Relaxed surfaces of Mg2Ir2HfAg (P-3m1)

Miller indices refer to the conventional cell with roughly a = 4.5 Å, c = 11.1 Å. A slab's termination, or an adsorbate's site, needn't be the most stable one. Unless it was free, the lattice is the bulk crystal's, which may come from another functional.

A (0001) slab (4 Ag, 4 Hf, 8 Ir and 8 Mg atoms), relaxed in r2SCAN with the first 10 atoms held:
24
Lattice="4.5093 0 0 0 7.8103 0 0 0 26.2567" pbc="T T F"
Ir 0 0 11.34
Ir 2.255 3.905 11.34
Hf 0 2.603 12.272
Hf 2.255 6.509 12.272
Ir 2.255 1.302 13.179
Ir 0 5.207 13.179
Mg 0 0 14.091
Mg 2.255 3.905 14.091
Ir 0 2.603 15.002
Ir 2.255 6.509 15.002
Ag 2.255 1.297 7.769
Mg 0 7.685 8.513
Mg 2.255 3.969 8.587
Ag 0 2.522 9.337
Ag 2.255 6.554 9.428
Mg 0 5.192 10.42
Mg 2.255 1.307 10.478
Hf 0 5.187 15.896
Hf 2.255 1.328 15.982
Ir 0 7.796 16.728
Ir 2.255 3.911 16.845
Mg 0 2.446 17.868
Mg 2.255 6.672 17.853
Ag 0 5.139 18.594

A (0001) slab (2 Ag, 2 Hf, 4 Ir and 4 Mg atoms), relaxed in r2SCAN with the first 4 atoms held:
12
Lattice="4.5093 0 0 -2.2546 3.9052 0 0 0 25.2945" pbc="T T F"
Hf 0 2.603 11.31
Ir 2.255 1.302 12.217
Mg 0 0 13.128
Ir 0 2.603 14.04
Mg 0 0 7.637
Ag 0 2.603 8.478
Mg 2.255 1.302 9.451
Ir 0 0 10.394
Hf 2.255 1.302 14.943
Ir 0 0 15.871
Mg 0 2.603 16.833
Ag 2.255 1.302 17.682
